Relaxed structures from a DFT study of Ga in place of Zn at the 180° domain wall on (10-10) in wurtzite ZnO

They can include metastable forms and reference structures, such as a clean host or a free molecule. Learned potentials proposed many of the starting structures, and made any amorphous part.

The defect with the wall at one place (GaO108Zn107, charge +1), relaxed in r2SCAN+rVV10:
216
Lattice="10.3901 0 0 0 9.6779 0 0.0026 1.6118 25.273" pbc="T T T"
O 2.922 2.33 0.969
Zn 4.948 2.33 0.996
O 8.12 2.329 0.972
Zn 10.145 2.33 0.994
O 2.921 5.556 0.965
Zn 4.947 5.556 0.992
O 8.121 5.556 0.969
Zn 10.146 5.556 0.988
O 2.922 8.781 0.969
Zn 4.948 8.781 0.996
O 8.12 8.781 0.971
Zn 10.145 8.781 0.993
O 0.35 0.717 1.896
Zn 2.325 0.716 1.887
O 5.545 0.717 1.898
Zn 7.52 0.717 1.888
O 0.35 3.944 1.895
Zn 2.325 3.943 1.886
O 5.545 3.944 1.897
Zn 7.519 3.943 1.887
O 0.35 7.167 1.895
Zn 2.325 7.168 1.886
O 5.545 7.168 1.897
Zn 7.519 7.168 1.887
O 2.943 0.716 3.755
Zn 4.913 0.716 3.77
O 8.139 0.716 3.755
Zn 10.108 0.716 3.769
O 2.943 3.943 3.754
Zn 4.913 3.943 3.769
O 8.139 3.942 3.754
Zn 10.108 3.943 3.768
O 2.943 7.168 3.754
Zn 4.913 7.168 3.769
O 8.139 7.168 3.754
Zn 10.108 7.168 3.768
O 0.346 2.33 4.688
Zn 2.316 2.329 4.678
O 5.541 2.33 4.688
Zn 7.511 2.329 4.678
O 0.346 5.556 4.689
Zn 2.316 5.555 4.679
O 5.541 5.556 4.689
Zn 7.511 5.555 4.678
O 0.346 8.78 4.689
Zn 2.316 8.78 4.679
O 5.541 8.781 4.689
Zn 7.511 8.78 4.678
O 2.948 2.329 6.546
O 8.144 2.329 6.545
O 2.948 5.556 6.548
O 8.144 5.555 6.546
O 2.947 8.78 6.548
O 8.144 8.78 6.545
Zn 4.923 2.329 6.56
Zn 10.119 2.329 6.56
Zn 4.923 5.556 6.561
Zn 10.119 5.556 6.562
Zn 4.923 8.78 6.561
Zn 10.119 8.78 6.562
O 0.328 0.716 7.474
Zn 2.354 0.716 7.455
O 5.522 0.716 7.473
Zn 7.548 0.716 7.451
O 0.328 3.942 7.475
Zn 2.354 3.942 7.455
O 5.522 3.942 7.473
Zn 7.548 3.942 7.451
O 0.326 7.168 7.479
Zn 2.353 7.168 7.458
O 5.522 7.168 7.475
Zn 7.548 7.168 7.453
Zn 0.369 0.716 9.43
O 2.395 0.716 9.425
Zn 5.563 0.716 9.429
O 7.591 0.716 9.42
Zn 0.369 3.943 9.43
O 2.395 3.942 9.425
Zn 5.564 3.943 9.429
O 7.591 3.943 9.42
Zn 0.368 7.168 9.436
O 2.394 7.168 9.428
Zn 5.562 7.168 9.431
O 7.59 7.168 9.422
Zn 3 2.329 10.322
Zn 8.194 2.329 10.316
Zn 2.998 5.555 10.325
Zn 8.193 5.555 10.319
Zn 2.998 8.782 10.325
Zn 8.194 8.781 10.319
O 4.975 2.329 10.352
O 10.17 2.329 10.355
O 4.973 5.555 10.354
O 10.169 5.553 10.36
O 4.973 8.782 10.353
O 10.169 8.784 10.359
Zn 0.434 2.329 12.198
O 2.4 2.329 12.214
Zn 5.622 2.329 12.201
O 7.592 2.329 12.204
Zn 0.425 5.553 12.208
O 2.393 5.553 12.215
Zn 5.621 5.556 12.203
O 7.591 5.555 12.207
Zn 0.425 8.784 12.208
O 2.393 8.784 12.215
Zn 5.621 8.781 12.203
O 7.591 8.782 12.207
Zn 3.033 3.943 13.123
O 5.003 3.941 13.147
Zn 8.219 3.942 13.113
Zn 3.025 7.168 13.123
O 4.997 7.168 13.142
Zn 8.221 7.168 13.118
O 10.194 7.168 13.148
Zn 3.033 10.394 13.123
O 5.003 10.396 13.147
Zn 8.219 10.395 13.113
O 10.194 3.932 13.158
O 10.194 10.405 13.158
O 2.415 3.939 15.011
Zn 5.645 3.944 14.992
O 7.624 3.937 15.001
Zn 0.454 3.965 14.985
Zn 0.441 7.168 14.993
O 2.412 7.168 15.005
Zn 5.636 7.168 14.989
O 7.609 7.168 14.998
Zn 0.454 10.372 14.985
O 2.415 10.398 15.011
Zn 5.645 10.393 14.992
O 7.624 10.4 15.001
Zn 3.064 2.33 15.901
O 5.019 2.329 15.944
Zn 8.224 2.329 15.913
Zn 3.056 5.561 15.919
O 5.025 5.553 15.935
Zn 8.234 5.561 15.916
O 10.209 5.551 15.942
Zn 3.056 8.776 15.919
O 5.025 8.784 15.935
Zn 8.234 8.776 15.917
O 10.209 8.786 15.942
O 10.251 2.329 16.029
Ga 0.456 2.33 17.793
O 2.325 2.33 17.79
Zn 5.669 2.33 17.793
O 7.647 2.329 17.788
Zn 0.459 5.578 17.786
O 2.42 5.55 17.789
Zn 5.652 5.557 17.792
O 7.632 5.551 17.792
Zn 0.459 8.76 17.786
O 2.42 8.787 17.789
Zn 5.652 8.78 17.792
O 7.632 8.786 17.792
O 5.02 3.934 18.716
Zn 8.225 3.948 18.726
O 10.253 3.861 18.673
Zn 3.065 3.961 18.73
Zn 3.057 7.169 18.72
O 5.026 7.168 18.718
Zn 8.233 7.169 18.73
O 10.212 7.169 18.727
Zn 3.065 10.377 18.73
O 5.02 10.403 18.716
Zn 8.225 10.389 18.727
O 10.253 10.477 18.674
Zn 0.452 3.94 20.619
O 2.413 3.937 20.569
Zn 5.641 3.943 20.596
O 7.62 3.942 20.573
Zn 0.45 7.169 20.602
O 2.417 7.169 20.573
Zn 5.632 7.169 20.597
O 7.605 7.169 20.581
Zn 0.452 10.397 20.619
O 2.413 10.401 20.569
Zn 5.641 10.395 20.596
O 7.62 10.395 20.573
Zn 3.048 2.33 21.521
O 5.013 2.33 21.509
Zn 8.225 2.33 21.524
O 10.196 2.33 21.503
O 10.196 5.549 21.493
Zn 3.04 5.556 21.514
O 5.006 5.552 21.508
Zn 8.224 5.56 21.521
Zn 3.04 8.781 21.514
O 5.006 8.786 21.508
Zn 8.224 8.777 21.521
O 10.196 8.788 21.492
Zn 0.408 2.33 23.404
O 2.382 2.329 23.36
Zn 5.602 2.329 23.404
O 7.578 2.329 23.367
Zn 0.406 5.554 23.395
O 2.38 5.554 23.357
Zn 5.601 5.555 23.4
O 7.577 5.554 23.366
Zn 0.406 8.782 23.395
O 2.38 8.783 23.357
Zn 5.601 8.782 23.4
O 7.577 8.782 23.365
Zn 2.969 3.943 24.29
O 4.995 3.943 24.296
Zn 8.163 3.943 24.294
O 10.191 3.943 24.291
Zn 2.967 7.168 24.285
O 4.994 7.168 24.292
Zn 8.16 7.168 24.291
O 10.189 7.168 24.284
Zn 2.969 10.393 24.289
O 4.995 10.394 24.296
Zn 8.162 10.394 24.293
O 10.191 10.393 24.291

The defect with the wall at one place (GaO108Zn107, charge +1), relaxed in r2SCAN+rVV10:
216
Lattice="10.3901 0 0 0 9.6779 0 0.0026 1.6118 25.273" pbc="T T T"
O 2.962 2.329 0.983
Zn 4.99 2.329 0.991
O 8.159 2.329 0.989
Zn 10.185 2.329 0.996
O 2.962 5.555 0.981
Zn 4.989 5.554 0.989
O 8.157 5.555 0.986
Zn 10.184 5.554 0.99
O 2.962 8.782 0.981
Zn 4.989 8.782 0.989
O 8.157 8.781 0.986
Zn 10.184 8.782 0.99
O 0.383 0.714 1.919
Zn 2.36 0.716 1.88
O 5.58 0.716 1.913
Zn 7.555 0.716 1.886
O 0.383 3.944 1.919
Zn 2.36 3.942 1.88
O 5.579 3.943 1.913
Zn 7.555 3.943 1.886
O 0.383 7.168 1.915
Zn 2.359 7.168 1.877
O 5.578 7.168 1.911
Zn 7.553 7.168 1.883
O 2.963 0.716 3.768
Zn 4.933 0.717 3.764
O 8.162 0.713 3.775
Zn 10.13 0.714 3.769
O 2.963 3.942 3.768
Zn 4.933 3.941 3.763
O 8.162 3.945 3.775
Zn 10.13 3.945 3.769
O 2.963 7.168 3.765
Zn 4.932 7.168 3.761
O 8.155 7.168 3.774
Zn 10.121 7.168 3.759
O 0.361 2.329 4.708
Zn 2.335 2.329 4.679
O 5.559 2.329 4.702
Zn 7.53 2.329 4.684
O 0.361 5.566 4.718
Zn 2.337 5.555 4.674
O 5.552 5.556 4.707
Zn 7.523 5.554 4.684
O 0.361 8.771 4.718
Zn 2.337 8.781 4.674
O 5.552 8.78 4.707
Zn 7.522 8.782 4.684
Zn 4.92 2.329 6.549
Zn 10.103 5.533 6.546
Zn 10.103 8.803 6.546
O 2.947 2.329 6.558
O 8.145 2.329 6.565
Zn 10.115 2.329 6.554
O 2.933 5.56 6.561
Zn 4.911 5.553 6.552
O 8.142 5.558 6.572
O 2.933 8.776 6.561
Zn 4.911 8.782 6.552
O 8.142 8.778 6.571
O 0.348 0.711 7.502
Zn 2.323 0.721 7.477
O 5.533 0.713 7.495
Zn 7.501 0.721 7.48
O 0.348 3.947 7.503
Zn 2.323 3.937 7.477
O 5.533 3.945 7.495
Zn 7.501 3.937 7.48
Zn 2.333 7.168 7.473
O 5.538 7.168 7.504
Zn 7.493 7.168 7.462
O 0.307 7.168 7.59
O 8.137 0.71 9.35
Zn 10.099 0.738 9.346
Zn 10.099 3.92 9.346
O 2.911 7.168 9.348
O 2.925 0.711 9.353
Zn 4.905 0.717 9.352
O 2.925 3.947 9.353
Zn 4.906 3.941 9.352
O 8.137 3.947 9.35
Zn 4.889 7.168 9.353
O 8.233 7.168 9.351
Ga 10.102 7.168 9.353
O 0.305 5.637 10.234
O 0.305 8.699 10.234
O 0.346 2.329 10.287
Zn 2.325 2.329 10.291
O 5.532 2.329 10.279
Zn 7.501 2.329 10.281
Zn 2.333 5.55 10.287
Zn 7.492 5.537 10.291
O 5.537 5.564 10.276
Zn 2.333 8.786 10.287
O 5.537 8.772 10.276
Zn 7.492 8.8 10.291
O 2.953 2.329 12.141
O 8.14 2.329 12.134
O 2.937 5.555 12.133
O 8.145 5.561 12.13
O 2.937 8.78 12.133
O 8.145 8.774 12.13
Zn 4.926 2.329 12.157
Zn 10.108 2.329 12.162
Zn 4.916 5.555 12.156
Zn 10.106 5.557 12.18
Zn 4.916 8.781 12.156
Zn 10.106 8.778 12.179
O 0.361 3.948 13.053
Zn 2.334 3.938 13.081
O 5.551 3.946 13.068
Zn 7.517 3.942 13.074
O 0.361 7.168 13.063
Zn 2.333 7.168 13.085
O 5.544 7.168 13.069
Zn 7.509 7.168 13.081
O 0.361 10.387 13.053
Zn 2.334 10.398 13.081
O 5.551 10.389 13.068
Zn 7.517 10.394 13.074
O 2.979 3.943 14.926
O 8.176 3.943 14.918
O 2.978 7.168 14.928
O 8.174 7.168 14.921
O 2.979 10.392 14.926
O 8.176 10.392 14.918
Zn 4.955 3.942 14.96
Zn 10.151 3.942 14.955
Zn 4.954 7.168 14.964
Zn 10.148 7.168 14.964
Zn 4.955 10.393 14.96
Zn 10.151 10.393 14.955
O 0.367 2.329 15.844
Zn 7.588 2.329 15.846
Zn 7.587 5.554 15.85
Zn 2.396 2.329 15.851
O 5.562 2.329 15.852
O 0.365 5.554 15.851
Zn 2.393 5.554 15.854
O 5.561 5.554 15.856
O 0.365 8.781 15.851
Zn 2.393 8.781 15.854
O 5.561 8.781 15.856
Zn 7.587 8.782 15.85
Zn 0.406 2.329 17.821
O 2.431 2.329 17.803
Zn 5.605 2.329 17.825
O 7.631 2.329 17.799
Zn 0.407 5.554 17.826
O 2.432 5.554 17.805
Zn 5.604 5.554 17.828
O 7.63 5.554 17.802
Zn 0.407 8.781 17.827
O 2.432 8.781 17.805
Zn 5.604 8.781 17.829
O 7.63 8.781 17.803
Zn 3.033 3.941 18.72
O 5.007 3.941 18.73
Zn 8.227 3.941 18.72
O 10.202 3.94 18.728
Zn 3.032 7.168 18.721
O 5.007 7.168 18.731
Zn 8.227 7.168 18.721
O 10.202 7.167 18.729
Zn 3.033 10.394 18.721
O 5.007 10.395 18.73
Zn 8.227 10.394 18.72
O 10.202 10.395 18.728
Zn 0.444 3.941 20.601
O 2.413 3.941 20.588
Zn 5.639 3.941 20.602
O 7.609 3.941 20.587
Zn 0.444 7.167 20.602
O 2.413 7.167 20.589
Zn 5.639 7.167 20.603
O 7.609 7.167 20.589
Zn 0.444 10.394 20.601
O 2.413 10.394 20.588
Zn 5.639 10.394 20.602
O 7.609 10.394 20.588
Zn 3.041 2.329 21.512
O 5.011 2.329 21.522
Zn 8.236 2.329 21.513
O 10.206 2.329 21.522
Zn 3.041 5.554 21.512
O 5.011 5.554 21.522
Zn 8.236 5.554 21.513
O 10.206 5.554 21.522
Zn 3.041 8.781 21.512
O 5.011 8.781 21.521
Zn 8.236 8.781 21.512
O 10.206 8.781 21.521
Zn 0.434 2.329 23.395
O 2.408 2.329 23.379
Zn 5.63 2.329 23.394
O 7.605 2.329 23.381
Zn 0.433 5.553 23.394
O 2.408 5.554 23.379
Zn 5.63 5.554 23.393
O 7.605 5.553 23.381
Zn 0.434 8.781 23.393
O 2.408 8.78 23.379
Zn 5.629 8.78 23.393
O 7.604 8.78 23.38
Zn 3.005 3.941 24.287
O 5.031 3.942 24.308
Zn 8.2 3.941 24.292
O 10.227 3.942 24.312
Zn 3.005 7.167 24.285
O 5.03 7.167 24.306
Zn 8.199 7.167 24.288
O 10.225 7.167 24.307
Zn 3.005 10.393 24.285
O 5.03 10.394 24.306
Zn 8.199 10.393 24.289
O 10.225 10.394 24.308

The defect with the wall at one place (GaO108Zn107, charge +1), relaxed in r2SCAN+rVV10:
216
Lattice="10.3901 0 0 0 9.6779 0 0.0026 1.6118 25.273" pbc="T T T"
O 2.937 2.331 0.976
Zn 4.963 2.331 0.987
O 8.133 2.331 0.975
Zn 10.159 2.332 0.987
O 2.937 5.556 0.976
Zn 4.963 5.556 0.986
O 8.133 5.556 0.975
Zn 10.16 5.555 0.986
O 2.937 8.783 0.975
Zn 4.963 8.783 0.986
O 8.133 8.783 0.975
Zn 10.16 8.783 0.985
O 0.362 0.718 1.902
Zn 2.337 0.718 1.881
O 5.557 0.717 1.902
Zn 7.532 0.718 1.878
O 0.362 3.943 1.906
Zn 2.337 3.943 1.882
O 5.557 3.943 1.904
Zn 7.532 3.943 1.88
O 0.362 7.169 1.902
Zn 2.337 7.169 1.88
O 5.557 7.169 1.901
Zn 7.532 7.169 1.878
O 2.953 0.718 3.761
Zn 4.922 0.718 3.761
O 8.149 0.718 3.758
Zn 10.118 0.718 3.762
O 2.953 3.943 3.763
Zn 4.923 3.943 3.764
O 8.15 3.943 3.759
Zn 10.119 3.943 3.767
O 2.953 7.169 3.761
Zn 4.922 7.169 3.761
O 8.149 7.169 3.758
Zn 10.118 7.168 3.762
O 0.354 2.328 4.701
Zn 2.324 2.33 4.673
O 5.548 2.33 4.696
Zn 7.518 2.331 4.668
O 0.354 5.558 4.701
Zn 2.324 5.557 4.673
O 5.548 5.557 4.696
Zn 7.518 5.556 4.668
O 0.356 8.782 4.694
Zn 2.326 8.782 4.672
O 5.546 8.782 4.694
Zn 7.516 8.782 4.664
O 8.152 2.331 6.546
O 8.152 5.555 6.546
O 8.149 8.782 6.542
Zn 10.12 8.782 6.549
O 2.952 2.328 6.554
Zn 4.928 2.329 6.557
Zn 10.124 2.33 6.561
O 2.952 5.559 6.554
Zn 4.928 5.558 6.557
Zn 10.124 5.556 6.561
O 2.953 8.782 6.554
Zn 4.93 8.782 6.556
Zn 2.356 0.716 7.449
Zn 7.553 0.717 7.436
Zn 7.549 3.943 7.441
Zn 2.356 7.17 7.449
Zn 7.553 7.169 7.436
O 0.325 0.709 7.494
O 5.531 0.716 7.482
O 0.332 3.943 7.485
Zn 2.359 3.943 7.45
O 5.525 3.943 7.477
O 0.325 7.177 7.494
O 5.531 7.17 7.482
Zn 0.384 0.738 9.429
O 2.4 0.715 9.433
Zn 5.589 0.718 9.429
O 7.627 0.712 9.415
Zn 0.38 3.943 9.434
O 2.405 3.943 9.427
Zn 5.575 3.943 9.427
O 7.603 3.943 9.416
Zn 0.384 7.148 9.43
O 2.4 7.171 9.433
Zn 5.589 7.167 9.429
O 7.627 7.174 9.415
Zn 3.025 2.333 10.319
Zn 8.202 2.336 10.316
Zn 3.025 5.552 10.319
Zn 8.202 5.55 10.316
Zn 3.034 8.782 10.295
Zn 8.195 8.782 10.313
O 4.997 2.326 10.354
O 10.18 2.328 10.366
O 4.997 5.56 10.354
O 10.18 5.558 10.366
O 4.993 8.782 10.361
O 10.225 8.782 10.452
O 2.407 2.324 12.202
Zn 5.641 2.331 12.211
O 7.617 2.325 12.204
Zn 0.449 2.351 12.207
Zn 0.449 5.534 12.207
O 2.407 5.561 12.202
Zn 5.641 5.554 12.211
O 7.617 5.56 12.204
Ga 0.446 8.781 12.213
O 2.312 8.781 12.202
Zn 5.658 8.781 12.21
O 7.633 8.781 12.198
Zn 3.044 3.942 13.13
O 5.014 3.942 13.132
Zn 8.22 3.943 13.14
O 10.2 3.942 13.142
Zn 3.053 7.15 13.14
O 5.009 7.178 13.129
Zn 8.213 7.163 13.136
O 10.241 7.25 13.088
O 10.241 10.313 13.088
Zn 3.053 10.412 13.14
O 5.009 10.385 13.129
Zn 8.212 10.4 13.136
Zn 0.448 3.942 15.014
O 2.415 3.942 14.986
Zn 5.63 3.942 15.007
O 7.602 3.942 14.993
Zn 0.45 7.17 15.031
O 2.41 7.175 14.982
Zn 5.64 7.168 15.006
O 7.618 7.169 14.985
Zn 0.45 10.392 15.031
O 2.41 10.388 14.982
Zn 5.64 10.394 15.006
O 7.618 10.394 14.985
Zn 3.037 2.33 15.932
O 5.007 2.325 15.921
Zn 8.22 2.334 15.939
O 10.196 2.323 15.906
Zn 3.037 5.555 15.932
O 5.007 5.559 15.921
Zn 8.22 5.551 15.939
O 10.196 5.562 15.906
Zn 3.045 8.781 15.939
O 5.013 8.781 15.922
Zn 8.221 8.781 15.943
O 10.196 8.781 15.916
Zn 0.424 2.329 17.795
O 2.395 2.328 17.776
Zn 5.619 2.329 17.801
O 7.593 2.328 17.785
Zn 0.424 5.556 17.795
O 2.395 5.557 17.776
Zn 5.619 5.556 17.801
O 7.592 5.556 17.785
Zn 0.426 8.781 17.804
O 2.397 8.781 17.779
Zn 5.62 8.781 17.805
O 7.593 8.781 17.787
Zn 3.017 3.942 18.722
O 4.989 3.942 18.714
Zn 8.212 3.942 18.729
O 10.185 3.942 18.706
Zn 3.019 7.167 18.726
O 4.99 7.168 18.717
Zn 8.213 7.168 18.731
O 10.186 7.168 18.712
Zn 3.018 10.395 18.727
O 4.99 10.395 18.717
Zn 8.213 10.395 18.732
O 10.186 10.395 18.712
Zn 0.414 3.942 20.586
O 2.386 3.942 20.574
Zn 5.608 3.942 20.591
O 7.581 3.942 20.58
Zn 0.414 7.168 20.59
O 2.386 7.168 20.577
Zn 5.609 7.168 20.593
O 7.582 7.168 20.581
Zn 0.414 10.395 20.591
O 2.386 10.394 20.578
Zn 5.609 10.395 20.594
O 7.582 10.394 20.582
Zn 3.014 2.33 21.51
O 4.983 2.33 21.512
Zn 8.209 2.33 21.513
O 10.179 2.331 21.508
Zn 3.014 5.554 21.51
O 4.983 5.555 21.511
Zn 8.209 5.555 21.513
O 10.179 5.554 21.508
Zn 3.014 8.781 21.511
O 4.983 8.781 21.512
Zn 8.21 8.781 21.514
O 10.179 8.781 21.509
Zn 0.404 2.33 23.387
O 2.379 2.33 23.37
Zn 5.598 2.33 23.389
O 7.574 2.33 23.372
Zn 0.404 5.555 23.387
O 2.379 5.555 23.37
Zn 5.598 5.555 23.389
O 7.574 5.555 23.372
Zn 0.404 8.781 23.388
O 2.379 8.781 23.371
Zn 5.598 8.781 23.39
O 7.574 8.781 23.373
Zn 2.974 3.943 24.285
O 4.999 3.942 24.298
Zn 8.169 3.943 24.286
O 10.196 3.943 24.297
Zn 2.973 7.168 24.285
O 4.999 7.168 24.297
Zn 8.169 7.168 24.285
O 10.196 7.168 24.296
Zn 2.973 10.395 24.285
O 4.999 10.395 24.297
Zn 8.169 10.395 24.285
O 10.196 10.395 24.296

The defect with the wall at one place (GaO108Zn107, charge +1), relaxed in r2SCAN+rVV10:
216
Lattice="10.3901 0 0 0 9.6779 0 0.0026 1.6118 25.273" pbc="T T T"
O 2.944 2.331 0.977
Zn 4.971 2.331 0.984
O 8.14 2.331 0.977
Zn 10.166 2.332 0.987
O 2.944 5.556 0.977
Zn 4.971 5.556 0.984
O 8.141 5.556 0.977
Zn 10.167 5.555 0.986
O 2.944 8.782 0.976
Zn 4.971 8.782 0.984
O 8.14 8.782 0.976
Zn 10.167 8.782 0.985
O 0.371 0.717 1.902
Zn 2.346 0.717 1.882
O 5.566 0.717 1.899
Zn 7.541 0.717 1.881
O 0.371 3.943 1.907
Zn 2.346 3.943 1.883
O 5.567 3.943 1.9
Zn 7.542 3.943 1.883
O 0.371 7.169 1.902
Zn 2.346 7.169 1.882
O 5.566 7.169 1.899
Zn 7.541 7.169 1.881
O 2.963 0.718 3.762
Zn 4.933 0.718 3.758
O 8.159 0.718 3.76
Zn 10.128 0.718 3.761
O 2.964 3.944 3.763
Zn 4.934 3.944 3.759
O 8.161 3.944 3.761
Zn 10.13 3.944 3.768
O 2.963 7.17 3.761
Zn 4.933 7.169 3.758
O 8.159 7.17 3.759
Zn 10.128 7.17 3.761
O 0.366 2.328 4.703
Zn 2.339 2.331 4.678
O 5.562 2.331 4.692
Zn 7.535 2.331 4.677
O 0.366 5.56 4.703
Zn 2.338 5.557 4.678
O 5.562 5.557 4.692
Zn 7.535 5.557 4.677
O 0.366 8.783 4.698
Zn 2.339 8.783 4.678
O 5.559 8.783 4.692
Zn 7.532 8.783 4.674
Zn 4.933 2.333 6.545
Zn 4.933 5.555 6.545
Zn 4.931 8.783 6.544
Zn 10.123 8.783 6.547
O 2.959 2.33 6.557
O 8.16 2.33 6.553
Zn 10.131 2.327 6.557
O 2.959 5.558 6.557
O 8.16 5.558 6.553
Zn 10.131 5.561 6.557
O 2.958 8.783 6.558
O 8.153 8.783 6.551
O 0.36 0.707 7.512
Zn 2.331 0.719 7.462
O 5.55 0.718 7.488
Zn 7.518 0.719 7.455
O 0.362 3.944 7.495
Zn 2.33 3.944 7.465
O 5.556 3.944 7.487
Zn 7.525 3.944 7.459
O 0.36 7.181 7.512
Zn 2.331 7.169 7.462
O 5.55 7.17 7.488
Zn 7.518 7.169 7.455
Zn 4.937 0.726 9.346
O 8.153 0.714 9.336
O 2.963 3.943 9.343
Zn 4.941 3.944 9.348
O 8.159 3.943 9.337
Zn 4.937 7.161 9.346
O 8.153 7.172 9.336
O 2.951 0.718 9.353
Zn 10.115 0.733 9.353
Zn 10.13 3.944 9.353
O 2.951 7.169 9.353
Zn 10.115 7.154 9.353
Zn 2.366 2.34 10.248
Zn 7.558 2.333 10.235
Zn 2.366 5.546 10.249
Zn 7.559 5.554 10.235
Zn 2.403 8.783 10.23
Zn 7.533 8.782 10.217
O 0.337 2.326 10.281
O 5.536 2.33 10.272
O 0.337 5.561 10.281
O 5.536 5.556 10.272
O 5.511 8.782 10.273
O 0.307 8.783 10.37
Zn 0.386 2.349 12.231
O 2.403 2.324 12.219
Zn 5.592 2.332 12.227
O 7.629 2.326 12.205
Zn 0.386 5.536 12.231
O 2.403 5.561 12.219
Zn 5.592 5.553 12.227
O 7.629 5.56 12.206
Ga 0.422 8.782 12.225
O 2.314 8.781 12.243
Zn 5.61 8.781 12.226
O 7.64 8.781 12.187
Zn 3.022 3.942 13.124
O 4.995 3.943 13.137
Zn 8.195 3.943 13.13
Zn 3.038 7.145 13.143
O 4.995 7.177 13.133
Zn 8.188 7.169 13.117
O 10.22 7.253 13.087
O 10.219 10.311 13.087
Zn 3.038 10.418 13.143
O 4.995 10.386 13.133
Zn 8.188 10.394 13.117
O 10.179 3.943 13.152
Zn 0.442 3.942 15.022
O 2.406 3.942 14.99
Zn 5.621 3.942 15.014
O 7.59 3.942 14.992
Zn 0.441 7.17 15.035
O 2.399 7.173 14.989
Zn 5.635 7.168 15.013
O 7.61 7.169 14.979
Zn 0.441 10.391 15.035
O 2.399 10.389 14.989
Zn 5.635 10.394 15.013
O 7.61 10.392 14.979
Zn 3.027 2.33 15.934
O 4.997 2.324 15.922
Zn 8.209 2.332 15.933
O 10.186 2.322 15.907
Zn 3.027 5.554 15.934
O 4.997 5.56 15.922
Zn 8.209 5.551 15.933
O 10.186 5.562 15.907
Zn 3.035 8.781 15.94
O 5.004 8.781 15.922
Zn 8.211 8.781 15.937
O 10.186 8.781 15.917
Zn 0.417 2.327 17.796
O 2.388 2.327 17.78
Zn 5.614 2.328 17.802
O 7.587 2.327 17.783
Zn 0.417 5.556 17.796
O 2.388 5.556 17.78
Zn 5.614 5.555 17.802
O 7.587 5.556 17.783
Zn 0.42 8.781 17.804
O 2.39 8.78 17.782
Zn 5.615 8.78 17.805
O 7.587 8.781 17.784
Zn 3.012 3.941 18.724
O 4.984 3.941 18.714
Zn 8.206 3.942 18.726
O 10.179 3.942 18.706
Zn 3.013 7.166 18.727
O 4.985 7.167 18.717
Zn 8.208 7.167 18.729
O 10.18 7.167 18.712
Zn 3.013 10.395 18.728
O 4.985 10.394 18.717
Zn 8.208 10.394 18.729
O 10.18 10.394 18.713
Zn 0.411 3.941 20.585
O 2.383 3.941 20.576
Zn 5.606 3.941 20.59
O 7.579 3.941 20.578
Zn 0.412 7.167 20.59
O 2.384 7.167 20.579
Zn 5.607 7.167 20.593
O 7.58 7.168 20.581
Zn 0.412 10.394 20.591
O 2.384 10.393 20.579
Zn 5.607 10.393 20.593
O 7.58 10.393 20.581
Zn 3.013 2.329 21.511
O 4.982 2.329 21.511
Zn 8.208 2.329 21.513
O 10.178 2.33 21.508
Zn 3.013 5.553 21.511
O 4.982 5.554 21.511
Zn 8.208 5.554 21.512
O 10.178 5.553 21.508
Zn 3.013 8.78 21.512
O 4.982 8.78 21.512
Zn 8.209 8.78 21.514
O 10.178 8.78 21.51
Zn 0.406 2.33 23.387
O 2.381 2.329 23.372
Zn 5.601 2.329 23.388
O 7.576 2.33 23.373
Zn 0.406 5.554 23.386
O 2.381 5.555 23.372
Zn 5.601 5.555 23.388
O 7.577 5.555 23.372
Zn 0.406 8.781 23.388
O 2.381 8.781 23.372
Zn 5.601 8.781 23.389
O 7.576 8.781 23.373
Zn 2.976 3.942 24.287
O 5.003 3.942 24.296
Zn 8.173 3.942 24.287
O 10.199 3.942 24.297
Zn 2.976 7.168 24.286
O 5.002 7.167 24.295
Zn 8.173 7.168 24.287
O 10.199 7.167 24.296
Zn 2.976 10.394 24.286
O 5.003 10.394 24.295
Zn 8.172 10.394 24.286
O 10.199 10.394 24.295
